Relaxed crystal structures

NaLiHgO2 (P4/nmm), relaxed in r2SCAN:
{"group": "P4/nmm", "origin": 1, "cell": {"a": 3.447, "c": 12.299}, "sites": [["Li", "2a", 0, 0, 0], ["O", "2c", 0, 0.5, 0.0711], ["Hg", "2c", 0, 0.5, 0.2315], ["O", "2c", 0, 0.5, 0.3916], ["Na", "2c", 0, 0.5, 0.5786]]}

Li4Hg2O3 (P4/mmm), relaxed in r2SCAN:
{"group": "P4/mmm", "cell": {"a": 3.385, "c": 10.634}, "sites": [["Hg", "2g", 0, 0, 0.1211], ["O", "2g", 0, 0, 0.3096], ["Li", "4i", 0, 0.5, 0.3929], ["O", "1d", 0.5, 0.5, 0.5]]}

Li4Hg2O3 (C2/m), relaxed in r2SCAN:
{"group": "C2/m", "cell": {"a": 4.774, "b": 4.783, "c": 10.587, "beta": 98.61}, "sites": [["O", "2a", 0, 0, 0], ["Li", "8j", 0.2891, 0.2506, 0.1088], ["O", "4i", 0.5682, 0, 0.1945], ["Hg", "4i", 0.529, 0, 0.3809]]}

NaLi3Hg2O4 (C222), relaxed in r2SCAN:
{"group": "C222", "cell": {"a": 5.266, "b": 11.322, "c": 5.276}, "sites": [["Na", "2a", 0, 0, 0], ["Li", "2b", 0, 0.5, 0], ["Li", "2c", 0.5, 0, 0.5], ["Li", "2d", 0, 0, 0.5], ["Hg", "4k", 0.25, 0.25, 0.27], ["O", "8l", 0.2686, 0.0764, 0.2696]]}

NaLi3Hg2O4 (Pm), relaxed in r2SCAN:
{"group": "Pm", "cell": {"a": 3.478, "b": 3.462, "c": 11.827, "beta": 89.1}, "sites": [["Li", "1a", 0, 0, 0], ["Li", "1b", 0.501, 0.5, 0.9977], ["O", "1b", 0.9935, 0.5, 0.072], ["Hg", "1b", 0.1534, 0.5, 0.2321], ["O", "1b", 0.3471, 0.5, 0.3878], ["Li", "1a", 0.4951, 0, 0.4323], ["Na", "1b", 0.0337, 0.5, 0.5598], ["O", "1a", 0.5569, 0, 0.592], ["Hg", "1a", 0.5315, 0, 0.7585], ["O", "1a", 0.5061, 0, 0.9246]]}

NaLiHgO2 (P4/nmm), relaxed in r2SCAN:
{"group": "P4/nmm", "origin": 1, "cell": {"a": 3.88, "c": 11.451}, "sites": [["Li", "2a", 0, 0, 0], ["Na", "2b", 0, 0, 0.5], ["O", "2c", 0, 0.5, 0.0601], ["Hg", "2c", 0, 0.5, 0.2322], ["O", "2c", 0, 0.5, 0.4036]]}

NaLiHgO2 (Cccm), relaxed in r2SCAN:
{"group": "Cccm", "cell": {"a": 5.522, "b": 11.34, "c": 5.461}, "sites": [["Li", "4a", 0, 0, 0.25], ["Na", "4b", 0, 0.5, 0.25], ["Hg", "4e", 0.25, 0.25, 0], ["O", "8l", 0.2129, 0.0774, 0]]}
